Relaxed crystal structures

K3CoO4 (Fmm2), relaxed in r2SCAN+U:
{"group": "Fmm2", "cell": {"a": 7.959, "b": 10.098, "c": 6.887}, "sites": [["K", "4a", 0, 0, 0], ["K", "8b", 0.25, 0.25, 0.1849], ["Co", "4a", 0, 0, 0.5164], ["O", "8c", 0, 0.1579, 0.4147], ["O", "8d", 0.1851, 0, 0.6491]]}

Cs2CdCoO4 (I-4), relaxed in r2SCAN+U:
{"group": "I-4", "cell": {"a": 6.251, "c": 8.066}, "sites": [["Co", "2a", 0, 0, 0], ["Cd", "2c", 0, 0.5, 0.25], ["Cs", "2b", 0, 0, 0.5], ["Cs", "2d", 0, 0.5, 0.75], ["O", "8g", 0.1092, 0.2152, 0.1218]]}

Ag2CoIO6 (R3), relaxed in r2SCAN+U:
{"group": "R3", "cell": {"a": 5.042, "c": 17}, "sites": [["Ag", "3a", 0, 0, 0.355], ["Ag", "3a", 0, 0, 0.6465], ["Co", "3a", 0, 0, 0.1666], ["I", "3a", 0, 0, 0.8366], ["O", "9b", 0.3308, 0.0417, 0.2311], ["O", "9b", 0.6719, 0.9607, 0.7723]]}

Na2BaCoO4 (I-42m), relaxed in r2SCAN+U:
{"group": "I-42m", "cell": {"a": 5.818, "c": 6.985}, "sites": [["Co", "2a", 0, 0, 0], ["Ba", "2b", 0, 0, 0.5], ["Na", "4d", 0, 0.5, 0.25], ["O", "8i", 0.1816, 0.1816, 0.1449]]}

Na2SrCoO4 (I-42m), relaxed in r2SCAN+U:
{"group": "I-42m", "cell": {"a": 5.789, "c": 6.554}, "sites": [["Co", "2a", 0, 0, 0], ["Sr", "2b", 0, 0, 0.5], ["Na", "4d", 0, 0.5, 0.25], ["O", "8i", 0.1827, 0.1827, 0.1535]]}

Ba3CdCo2O6 (C2), relaxed in r2SCAN+U:
{"group": "C2", "cell": {"a": 10.563, "b": 5.817, "c": 6.903, "beta": 91.62}, "sites": [["Cd", "2a", 0, 0.415, 0], ["Co", "4c", 0.2037, 0.8181, 0.3399], ["Ba", "2b", 0, 0.3664, 0.5], ["Ba", "4c", 0.1736, 0.8439, 0.8248], ["O", "4c", 0.1673, 0.2982, 0.8704], ["O", "4c", 0.0545, 0.6729, 0.2287], ["O", "4c", 0.2086, 0.12, 0.4581]]}

Ba3HgCo2O6 (C2), relaxed in r2SCAN+U:
{"group": "C2", "cell": {"a": 10.596, "b": 5.738, "c": 6.977, "beta": 88.92}, "sites": [["Hg", "2a", 0, 0.415, 0], ["Co", "4c", 0.1998, 0.8846, 0.3487], ["Ba", "2b", 0, 0.4395, 0.5], ["Ba", "4c", 0.1682, 0.8988, 0.8324], ["O", "4c", 0.1733, 0.3849, 0.8753], ["O", "4c", 0.0568, 0.7476, 0.2302], ["O", "4c", 0.2096, 0.1896, 0.4631]]}

Cs2CoSnO4 (I-4), relaxed in r2SCAN+U:
{"group": "I-4", "cell": {"a": 6.218, "c": 8.115}, "sites": [["Co", "2a", 0, 0, 0], ["Sn", "2c", 0, 0.5, 0.25], ["Cs", "2b", 0, 0, 0.5], ["Cs", "2d", 0, 0.5, 0.75], ["O", "8g", 0.1076, 0.2569, 0.1189]]}

Ba3CdCo2O6 (C2), relaxed in r2SCAN+U:
{"group": "C2", "cell": {"a": 10.225, "b": 6.025, "c": 13.817, "beta": 89.26}, "sites": [["Cd", "4c", 0.1932, 0.7925, 0.9116], ["Co", "4c", -0.0057, 0.3871, 0.742], ["Co", "4c", 0.7903, 0.7622, 0.5806], ["Ba", "2a", 0, 0.3409, 0], ["Ba", "4c", 0.8214, 0.8108, 0.8182], ["Ba", "4c", 0.1686, 0.8008, 0.6578], ["Ba", "2b", 0, 0.3169, 0.5], ["O", "4c", 0.2114, 0.1161, 0.9676], ["O", "4c", 0.0453, 0.5978, 0.8472], ["O", "4c", 0.8446, 0.2353, 0.7953], ["O", "4c", 0.1446, 0.2453, 0.68], ["O", "4c", 0.9352, 0.6109, 0.6407], ["O", "4c", 0.7863, 0.0525, 0.5193]]}

Ba3CdCo2O6 (Pnma), relaxed in r2SCAN+U:
{"group": "Pnma", "cell": {"a": 6.005, "b": 10.688, "c": 12.166}, "sites": [["Cd", "4c", 0.7367, 0.75, 0.126], ["Co", "8d", 0.7417, 0.0864, 0.1406], ["Ba", "4c", 0.2386, 0.25, 0.1311], ["Ba", "8d", 0.2352, 0.9169, 0.1249], ["O", "4c", 0.7501, 0.25, 0.0594], ["O", "8d", 0.7551, 0.9328, 0.0478], ["O", "4c", 0.4825, 0.75, 0.247], ["O", "8d", 0.4892, 0.0848, 0.2478]]}
